Relaxed structures: Ge0.875Sn0.125/Si0.6875Ge0.3125 on Si0.25Ge0.75(001)

Each layer is strained to the substrate's lattice, and an alloy is one quasirandom cell.

A superlattice of the two layers (Ge59Si32Sn5), relaxed in r2SCAN:
96
Lattice="7.9139 0 0 0 7.9139 0 0 0 33.9286" pbc="T T T"
Ge 7.903 3.987 0.715
Ge 0.011 7.879 0.73
Ge 3.953 0.021 0.785
Ge 3.971 3.933 0.761
Ge 1.961 3.979 2.135
Ge 5.956 3.971 2.198
Ge 1.961 7.889 2.197
Ge 5.96 7.891 2.195
Ge 1.888 2.006 3.522
Ge 6.031 1.973 3.598
Ge 1.993 5.901 3.633
Ge 5.927 5.931 3.673
Ge 0.047 1.999 5.078
Sn 3.917 1.994 5.076
Ge 0.024 5.911 5.066
Ge 3.938 5.902 5.127
Ge 0.102 7.9 6.458
Ge 0.025 3.969 6.552
Ge 3.833 7.835 6.577
Ge 3.942 4.014 6.672
Sn 5.961 0.048 7.987
Ge 5.976 3.934 8.007
Ge 1.947 3.989 8.087
Ge 1.93 7.872 8.072
Ge 1.898 1.971 9.466
Ge 6.031 2.074 9.539
Ge 1.955 5.933 9.594
Sn 5.929 5.866 9.686
Ge 0.027 1.998 11.034
Sn 3.945 1.995 11.046
Ge 0.101 5.924 11.142
Ge 3.833 5.917 11.169
Ge 0.018 0.009 12.504
Ge 0.047 3.952 12.532
Ge 3.939 7.855 12.62
Ge 3.91 4.011 12.657
Ge 5.976 3.986 13.972
Ge 1.94 7.908 14.01
Ge 5.972 7.881 13.983
Ge 1.935 3.962 14.061
Ge 1.887 1.963 15.417
Ge 6.025 1.982 15.365
Ge 1.945 5.948 15.481
Ge 5.967 5.928 15.469
Sn 3.964 1.993 16.909
Ge 7.906 1.974 16.917
Ge 3.956 5.919 16.887
Ge 7.913 5.941 16.948
Si 7.909 0.005 18.32
Si 0.024 3.954 18.307
Si 3.928 4.057 18.376
Ge 3.96 7.817 18.41
Si 1.961 3.997 19.692
Ge 5.949 3.976 19.678
Si 1.927 7.879 19.704
Si 5.985 7.9 19.697
Ge 1.976 1.977 21.053
Ge 5.938 1.952 21.078
Si 1.922 5.941 21.062
Ge 5.995 5.965 21.096
Si 3.952 1.941 22.443
Si 0.005 1.996 22.447
Ge 3.926 5.977 22.421
Si 0.033 5.921 22.475
Ge 0.011 0.009 23.829
Si 3.95 0.023 23.834
Ge 3.953 3.935 23.781
Si 0.007 3.951 23.778
Si 2.005 0.008 25.191
Si 5.913 0.005 25.185
Ge 1.949 3.949 25.184
Ge 5.968 3.954 25.177
Si 1.977 1.952 26.537
Si 5.94 1.957 26.541
Si 1.978 5.962 26.526
Si 5.939 5.959 26.531
Si 3.95 1.997 27.85
Si 3.954 5.917 27.843
Si 0.01 1.961 27.868
Si 0.006 5.953 27.863
Si 0.008 0.001 29.218
Si 0.031 3.956 29.169
Si 3.929 3.958 29.181
Ge 3.952 7.913 29.211
Si 5.961 0.007 30.543
Ge 5.941 3.947 30.514
Si 1.976 3.975 30.538
Si 1.955 7.896 30.574
Ge 1.975 1.984 31.934
Ge 5.944 1.951 31.949
Si 1.958 5.929 31.894
Ge 5.959 5.959 31.903
Si 0.003 1.975 33.324
Si 3.959 1.971 33.313
Si 0.024 5.935 33.25
Ge 3.935 5.94 33.286
